Relaxed structures from a DFT study of CH4 adsorbed on hydroxylated hexagonal La2O3(0001), with 10.0 OH per nm²

They can include metastable forms and reference structures, such as a clean host or a free molecule. Learned potentials proposed many of the starting structures, and made any amorphous part.

A slab (CH16La36O60), relaxed in r2SCAN+rVV10 with the first 45 atoms held:
113
Lattice="11.7859 0 0 -5.893 10.2069 0 0 0 29" pbc="T T F"
O 1.963 1.134 5
O 5.891 1.134 5
O 9.82 1.134 5
O -0.001 4.536 5
O 3.927 4.536 5
O 7.856 4.536 5
O -1.966 7.938 5
O 1.963 7.938 5
O 5.891 7.938 5
La -0.001 2.267 5.603
La 3.928 2.267 5.603
La 7.856 2.267 5.603
La -1.965 5.67 5.603
La 1.963 5.67 5.603
La 5.892 5.67 5.603
La -3.93 9.072 5.603
La -0.001 9.072 5.603
La 3.928 9.072 5.603
O 3.926 0 7.106
O 7.855 0 7.106
O 11.784 0 7.106
O 1.962 3.402 7.106
O 5.891 3.402 7.106
O 9.82 3.402 7.106
O -0.002 6.805 7.106
O 3.926 6.805 7.106
O 7.855 6.805 7.106
La 1.96 1.131 8.585
La 5.888 1.131 8.585
La 9.817 1.131 8.585
La -0.005 4.533 8.585
La 3.924 4.533 8.585
La 7.853 4.533 8.585
La -1.969 7.936 8.585
La 1.96 7.936 8.585
La 5.888 7.936 8.585
O -0.004 2.265 9.241
O 3.924 2.265 9.241
O 7.853 2.265 9.241
O -1.968 5.668 9.241
O 1.96 5.668 9.241
O 5.889 5.668 9.241
O -3.933 9.07 9.241
O -0.004 9.07 9.241
O 3.924 9.07 9.241
O 5.879 1.049 11.011
O 1.891 1.158 11.041
O 9.89 1.183 11.045
O 5.886 7.934 10.963
O 3.973 4.57 11.107
O 7.778 4.575 11.079
O -1.915 7.877 11.121
O 1.943 7.904 11.131
O -0.001 4.562 11.257
La 3.907 2.214 11.679
La 7.849 2.223 11.685
La 5.886 5.783 11.738
La -3.96 9.072 11.744
La 0 9.072 11.657
La 3.987 9.115 11.744
La 0.001 2.251 11.794
La -2.067 5.629 11.754
La 2.044 5.643 11.755
O 5.845 2.778 13.211
O 6.038 9.868 13.247
O 2.49 3.176 13.333
O 9.165 3.269 13.345
O -4.045 7.134 13.308
O 4.049 7.297 13.318
O 3.633 0.128 13.404
O 8.145 0.247 13.39
H 5.876 3.65 13.682
O 0.047 8.663 13.988
O -1.665 5.849 14.127
O 1.746 5.792 14.145
O -0.104 2.365 14.33
O 5.84 5.188 14.251
La 1.917 1.274 14.69
La 5.895 7.832 14.743
La 5.894 0.769 14.757
La 8.06 4.729 14.826
La 9.624 1.423 14.852
La 3.684 4.564 14.882
La -1.994 8.012 14.914
La 2.11 7.993 14.889
La 0.001 4.629 15.171
O 4.141 2.218 15.708
O 7.4 2.494 15.726
O 4.353 9.46 15.79
O -4.081 9.394 15.892
O 3.884 6.626 16.219
O -3.837 6.672 16.335
O 0.072 6.88 16.279
O 1.846 3.54 16.412
O -1.911 3.626 16.392
O 1.681 9.914 16.391
H 7.521 2.2 16.635
H 3.845 9.391 16.608
O -1.118 9.648 16.559
H 3.996 2.221 16.658
H -4.074 8.881 16.706
H 0.949 9.762 17.005
H -1.867 10.075 16.981
H -0.036 7.368 17.101
H 5.774 3.753 17.211
H 3.889 6.713 17.175
H 9.627 3.597 17.319
H -3.731 6.546 17.282
H 1.893 3.462 17.368
H 5.943 5.407 17.831
C 5.608 4.4 18.073
H 4.547 4.422 18.323
H 6.168 4.012 18.923

A slab (CH16La36O60), relaxed in r2SCAN+rVV10 with the first 45 atoms held:
113
Lattice="11.7859 0 0 -5.893 10.2069 0 0 0 29" pbc="T T F"
O 1.963 1.134 5
O 5.891 1.134 5
O 9.82 1.134 5
O -0.001 4.536 5
O 3.927 4.536 5
O 7.856 4.536 5
O -1.966 7.938 5
O 1.963 7.938 5
O 5.891 7.938 5
La -0.001 2.267 5.603
La 3.928 2.267 5.603
La 7.856 2.267 5.603
La -1.965 5.67 5.603
La 1.963 5.67 5.603
La 5.892 5.67 5.603
La -3.93 9.072 5.603
La -0.001 9.072 5.603
La 3.928 9.072 5.603
O 3.926 0 7.106
O 7.855 0 7.106
O 11.784 0 7.106
O 1.962 3.402 7.106
O 5.891 3.402 7.106
O 9.82 3.402 7.106
O -0.002 6.805 7.106
O 3.926 6.805 7.106
O 7.855 6.805 7.106
La 1.96 1.131 8.585
La 5.888 1.131 8.585
La 9.817 1.131 8.585
La -0.005 4.533 8.585
La 3.924 4.533 8.585
La 7.853 4.533 8.585
La -1.969 7.936 8.585
La 1.96 7.936 8.585
La 5.888 7.936 8.585
O -0.004 2.265 9.241
O 3.924 2.265 9.241
O 7.853 2.265 9.241
O -1.968 5.668 9.241
O 1.96 5.668 9.241
O 5.889 5.668 9.241
O -3.933 9.07 9.241
O -0.004 9.07 9.241
O 3.924 9.07 9.241
O 5.879 1.049 11.011
O 1.891 1.158 11.04
O 9.89 1.183 11.045
O 5.886 7.934 10.963
O 3.973 4.57 11.107
O 7.778 4.575 11.079
O -1.915 7.877 11.121
O 1.943 7.904 11.131
O -0.001 4.561 11.257
La 3.906 2.214 11.679
La 7.849 2.223 11.684
La 5.886 5.783 11.738
La -3.96 9.072 11.744
La 0 9.072 11.658
La 3.987 9.115 11.744
La 0.001 2.25 11.795
La -2.066 5.629 11.754
La 2.044 5.643 11.755
O 5.845 2.779 13.211
O 6.04 9.869 13.246
O 2.489 3.175 13.333
O 9.166 3.268 13.345
O -4.045 7.133 13.308
O 4.049 7.298 13.318
O 3.633 0.128 13.403
O 8.145 0.248 13.389
H 5.875 3.651 13.681
O 0.047 8.663 13.988
O -1.664 5.849 14.127
O 1.746 5.792 14.145
O -0.105 2.365 14.332
O 5.839 5.188 14.25
La 1.916 1.273 14.69
La 5.895 7.831 14.743
La 5.894 0.77 14.755
La 8.06 4.73 14.824
La 9.622 1.425 14.854
La 3.683 4.563 14.883
La -1.994 8.012 14.915
La 2.11 7.993 14.889
La 0.001 4.629 15.171
O 4.14 2.216 15.706
O 7.396 2.497 15.728
O 4.355 9.461 15.789
O -4.08 9.392 15.892
O 3.884 6.627 16.218
O -3.84 6.67 16.335
O 0.074 6.881 16.279
O 1.846 3.542 16.413
O -1.913 3.627 16.391
O 1.684 9.918 16.389
H 7.518 2.199 16.636
H 3.849 9.392 16.607
O -1.115 9.648 16.559
H 4.002 2.22 16.658
H -4.074 8.879 16.705
H 0.952 9.766 17.004
H -1.864 10.076 16.983
H -0.034 7.369 17.101
H 5.781 3.765 17.211
H 3.889 6.714 17.174
H 9.622 3.599 17.317
H -3.735 6.544 17.282
H 1.893 3.461 17.368
H 5.932 5.397 17.896
C 5.573 4.386 18.084
H 4.499 4.417 18.272
H 6.077 3.964 18.952

A slab (CH16La36O60), relaxed in r2SCAN+rVV10 with the first 45 atoms held:
113
Lattice="11.7859 0 0 -5.893 10.2069 0 0 0 29" pbc="T T F"
O 1.963 1.134 5
O 5.891 1.134 5
O 9.82 1.134 5
O -0.001 4.536 5
O 3.927 4.536 5
O 7.856 4.536 5
O -1.966 7.938 5
O 1.963 7.938 5
O 5.891 7.938 5
La -0.001 2.267 5.603
La 3.928 2.267 5.603
La 7.856 2.267 5.603
La -1.965 5.67 5.603
La 1.963 5.67 5.603
La 5.892 5.67 5.603
La -3.93 9.072 5.603
La -0.001 9.072 5.603
La 3.928 9.072 5.603
O 3.926 0 7.106
O 7.855 0 7.106
O 11.784 0 7.106
O 1.962 3.402 7.106
O 5.891 3.402 7.106
O 9.82 3.402 7.106
O -0.002 6.805 7.106
O 3.926 6.805 7.106
O 7.855 6.805 7.106
La 1.96 1.131 8.585
La 5.888 1.131 8.585
La 9.817 1.131 8.585
La -0.005 4.533 8.585
La 3.924 4.533 8.585
La 7.853 4.533 8.585
La -1.969 7.936 8.585
La 1.96 7.936 8.585
La 5.888 7.936 8.585
O -0.004 2.265 9.241
O 3.924 2.265 9.241
O 7.853 2.265 9.241
O -1.968 5.668 9.241
O 1.96 5.668 9.241
O 5.889 5.668 9.241
O -3.933 9.07 9.241
O -0.004 9.07 9.241
O 3.924 9.07 9.241
O 5.878 1.049 11.011
O 1.891 1.158 11.04
O 9.891 1.183 11.045
O 5.885 7.934 10.963
O 3.972 4.57 11.107
O 7.778 4.574 11.079
O -1.914 7.876 11.121
O 1.944 7.904 11.131
O -0.001 4.561 11.257
La 3.906 2.214 11.679
La 7.85 2.222 11.684
La 5.886 5.782 11.738
La -3.959 9.071 11.744
La 0 9.072 11.658
La 3.988 9.115 11.744
La 0.001 2.25 11.796
La -2.066 5.63 11.753
La 2.043 5.643 11.755
O 5.845 2.78 13.209
O 6.044 9.868 13.246
O 2.486 3.175 13.333
O 9.166 3.268 13.345
O -4.046 7.129 13.306
O 4.048 7.301 13.32
O 3.634 0.127 13.404
O 8.145 0.25 13.391
H 5.874 3.651 13.681
O 0.049 8.665 13.989
O 1.746 5.794 14.146
O -1.662 5.851 14.125
O 5.836 5.188 14.249
O -0.108 2.362 14.334
La 1.914 1.27 14.69
La 5.896 7.83 14.743
La 5.893 0.772 14.755
La 8.06 4.733 14.819
La 9.618 1.427 14.858
La 3.681 4.562 14.884
La -1.99 8.013 14.917
La 2.111 7.995 14.889
La 0.001 4.628 15.169
O 4.136 2.215 15.704
O 7.388 2.506 15.73
O 4.357 9.463 15.788
O -4.077 9.392 15.893
O 3.887 6.628 16.218
O -3.845 6.67 16.333
O 0.071 6.882 16.278
O 1.844 3.546 16.415
O -1.915 3.63 16.39
O 1.688 9.924 16.387
H 7.511 2.209 16.639
H 3.852 9.393 16.607
O -1.113 9.65 16.559
H 4.011 2.223 16.657
H -4.072 8.873 16.704
H 0.956 9.773 17.003
H -1.865 10.076 16.978
H -0.034 7.365 17.103
H 5.787 3.848 17.188
H 3.897 6.715 17.174
H 9.62 3.608 17.316
H -3.753 6.539 17.281
H 1.887 3.458 17.37
C 5.5 4.35 18.113
H 5.904 5.361 18.114
H 4.413 4.4 18.189
H 5.893 3.789 18.959

A slab (CH16La36O60), relaxed in r2SCAN+rVV10 with the first 45 atoms held:
113
Lattice="11.7859 0 0 -5.893 10.2069 0 0 0 29" pbc="T T F"
O 1.963 1.134 5
O 5.891 1.134 5
O 9.82 1.134 5
O -0.001 4.536 5
O 3.927 4.536 5
O 7.856 4.536 5
O -1.966 7.938 5
O 1.963 7.938 5
O 5.891 7.938 5
La -0.001 2.267 5.603
La 3.928 2.267 5.603
La 7.856 2.267 5.603
La -1.965 5.67 5.603
La 1.963 5.67 5.603
La 5.892 5.67 5.603
La -3.93 9.072 5.603
La -0.001 9.072 5.603
La 3.928 9.072 5.603
O 3.926 0 7.106
O 7.855 0 7.106
O 11.784 0 7.106
O 1.962 3.402 7.106
O 5.891 3.402 7.106
O 9.82 3.402 7.106
O -0.002 6.805 7.106
O 3.926 6.805 7.106
O 7.855 6.805 7.106
La 1.96 1.131 8.585
La 5.888 1.131 8.585
La 9.817 1.131 8.585
La -0.005 4.533 8.585
La 3.924 4.533 8.585
La 7.853 4.533 8.585
La -1.969 7.936 8.585
La 1.96 7.936 8.585
La 5.888 7.936 8.585
O -0.004 2.265 9.241
O 3.924 2.265 9.241
O 7.853 2.265 9.241
O -1.968 5.668 9.241
O 1.96 5.668 9.241
O 5.889 5.668 9.241
O -3.933 9.07 9.241
O -0.004 9.07 9.241
O 3.924 9.07 9.241
O 5.879 1.049 11.011
O 1.891 1.158 11.041
O 9.89 1.183 11.045
O 5.886 7.934 10.963
O 3.973 4.57 11.107
O 7.778 4.575 11.079
O -1.915 7.877 11.121
O 1.943 7.904 11.131
O -0.001 4.561 11.257
La 3.906 2.214 11.679
La 7.849 2.223 11.684
La 5.886 5.783 11.739
La -3.96 9.072 11.744
La 0 9.072 11.657
La 3.987 9.115 11.744
La 0.001 2.25 11.795
La -2.067 5.629 11.754
La 2.043 5.643 11.755
O 5.846 2.779 13.211
O 6.04 9.869 13.246
O 2.489 3.176 13.333
O 9.165 3.268 13.345
O -4.045 7.133 13.308
O 4.049 7.298 13.318
O 3.633 0.128 13.403
O 8.145 0.247 13.39
H 5.875 3.65 13.681
O 0.047 8.664 13.988
O -1.664 5.849 14.127
O 1.745 5.793 14.145
O -0.105 2.365 14.331
O 5.839 5.188 14.251
La 1.916 1.273 14.69
La 5.895 7.831 14.743
La 5.893 0.77 14.755
La 8.06 4.729 14.824
La 9.623 1.425 14.854
La 3.683 4.564 14.883
La -1.994 8.012 14.915
La 2.11 7.994 14.888
La 0.001 4.629 15.171
O 4.139 2.217 15.706
O 7.396 2.497 15.728
O 4.355 9.462 15.789
O -4.08 9.393 15.892
O 3.883 6.628 16.218
O -3.839 6.671 16.335
O 0.072 6.881 16.279
O 1.846 3.542 16.413
O -1.912 3.627 16.391
O 1.684 9.918 16.39
H 7.518 2.198 16.636
H 3.847 9.392 16.607
O -1.116 9.648 16.558
H 4.002 2.223 16.657
H -4.074 8.88 16.706
H 0.951 9.766 17.004
H -1.867 10.075 16.981
H -0.036 7.37 17.1
H 5.774 3.769 17.202
H 3.887 6.715 17.175
H 9.624 3.599 17.318
H -3.733 6.545 17.282
H 1.892 3.462 17.369
H 5.93 5.395 17.898
C 5.568 4.385 18.078
H 4.495 4.417 18.268
H 6.071 3.954 18.943
